Relaxed point defects in UMo26 (Im-3m)

Each is one defect in a periodic cell, named by the atoms that it adds and removes. Nearby atoms may have rearranged, and its site needn't be the most stable one. Unless it was free, the lattice is the bulk crystal's, which may come from another functional.

Mo in place of one U atom (Mo53U), relaxed in r2SCAN:
54
Lattice="0 0 -9.4528 0 9.4528 0 9.4528 0 0" pbc="T T T"
Mo 1.562 1.562 -7.891
Mo 4.726 1.584 -7.869
Mo 7.891 1.562 -7.891
Mo 1.584 4.726 -7.869
Mo 4.726 4.726 -7.88
Mo 7.869 4.726 -7.869
Mo 1.562 7.891 -7.891
Mo 4.726 7.869 -7.869
Mo 7.891 7.891 -7.891
Mo 3.161 0 -6.292
Mo 6.292 0 -6.292
Mo 3.15 3.15 -6.303
Mo 6.303 3.15 -6.303
Mo 0 3.161 -6.292
Mo 0 6.292 -6.292
Mo 3.15 6.303 -6.303
Mo 6.303 6.303 -6.303
Mo 0 0 -6.235
Mo 1.584 1.584 -4.726
Mo 4.726 1.573 -4.726
Mo 7.869 1.584 -4.726
Mo 1.573 4.726 -4.726
Mo 4.726 4.726 -4.726
Mo 7.88 4.726 -4.726
Mo 1.584 7.869 -4.726
Mo 4.726 7.88 -4.726
Mo 7.869 7.869 -4.726
Mo 0 0 -3.217
Mo 3.161 0 -3.161
Mo 6.292 0 -3.161
Mo 0 3.161 -3.161
Mo 0 6.292 -3.161
Mo 3.15 3.15 -3.15
Mo 6.303 3.15 -3.15
Mo 3.15 6.303 -3.15
Mo 6.303 6.303 -3.15
Mo 1.562 1.562 -1.562
Mo 4.726 1.584 -1.584
Mo 7.891 1.562 -1.562
Mo 1.584 4.726 -1.584
Mo 4.726 4.726 -1.573
Mo 7.869 4.726 -1.584
Mo 1.562 7.891 -1.562
Mo 4.726 7.869 -1.584
Mo 7.891 7.891 -1.562
U 0 0 0
Mo 3.217 0 0
Mo 6.235 0 0
Mo 0 3.217 0
Mo 3.161 3.161 0
Mo 6.292 3.161 0
Mo 0 6.235 0
Mo 3.161 6.292 0
Mo 6.292 6.292 0

One U vacancy (Mo52U, net moment 1.3 μB), relaxed in r2SCAN:
53
Lattice="0 0 -9.4528 0 9.4528 0 9.4528 0 0" pbc="T T T"
Mo 6.327 6.327 -9.429
U 9.178 9.178 -9.178
Mo 1.57 1.57 -7.879
Mo 4.726 1.589 -7.872
Mo 7.872 1.604 -7.872
Mo 1.589 4.726 -7.872
Mo 4.737 4.737 -7.895
Mo 7.877 4.761 -7.877
Mo 1.604 7.872 -7.872
Mo 4.761 7.877 -7.877
Mo 3.174 0.013 -6.29
Mo 6.309 3.15 -6.309
Mo 0.013 3.174 -6.29
Mo 3.156 3.156 -6.31
Mo 3.15 6.309 -6.309
Mo 6.307 6.307 -6.307
Mo 9.429 6.327 -6.327
Mo 6.327 9.429 -6.327
Mo 0.028 0.028 -6.208
Mo 7.877 7.877 -4.761
Mo 1.592 1.592 -4.72
Mo 4.738 1.582 -4.738
Mo 7.872 1.589 -4.726
Mo 1.582 4.738 -4.738
Mo 4.739 4.739 -4.739
Mo 7.895 4.737 -4.737
Mo 1.589 7.872 -4.726
Mo 4.737 7.895 -4.737
Mo 3.155 -0.001 -3.155
Mo 6.29 0.013 -3.174
Mo -0.001 3.155 -3.155
Mo 3.153 3.153 -3.153
Mo 6.31 3.156 -3.156
Mo 0.013 6.29 -3.174
Mo 3.156 6.31 -3.156
Mo 0.015 0.015 -3.147
Mo 6.309 6.309 -3.15
Mo 1.574 1.574 -1.574
Mo 4.72 1.592 -1.592
Mo 7.879 1.57 -1.57
Mo 1.592 4.72 -1.592
Mo 4.738 4.738 -1.582
Mo 7.872 4.726 -1.589
Mo 1.57 7.879 -1.57
Mo 4.726 7.872 -1.589
Mo 7.872 7.872 -1.604
Mo 3.147 0.015 -0.015
Mo 6.208 0.028 -0.028
Mo 0.015 3.147 -0.015
Mo 3.155 3.155 0.001
Mo 6.29 3.174 -0.013
Mo 0.028 6.208 -0.028
Mo 3.174 6.29 -0.013
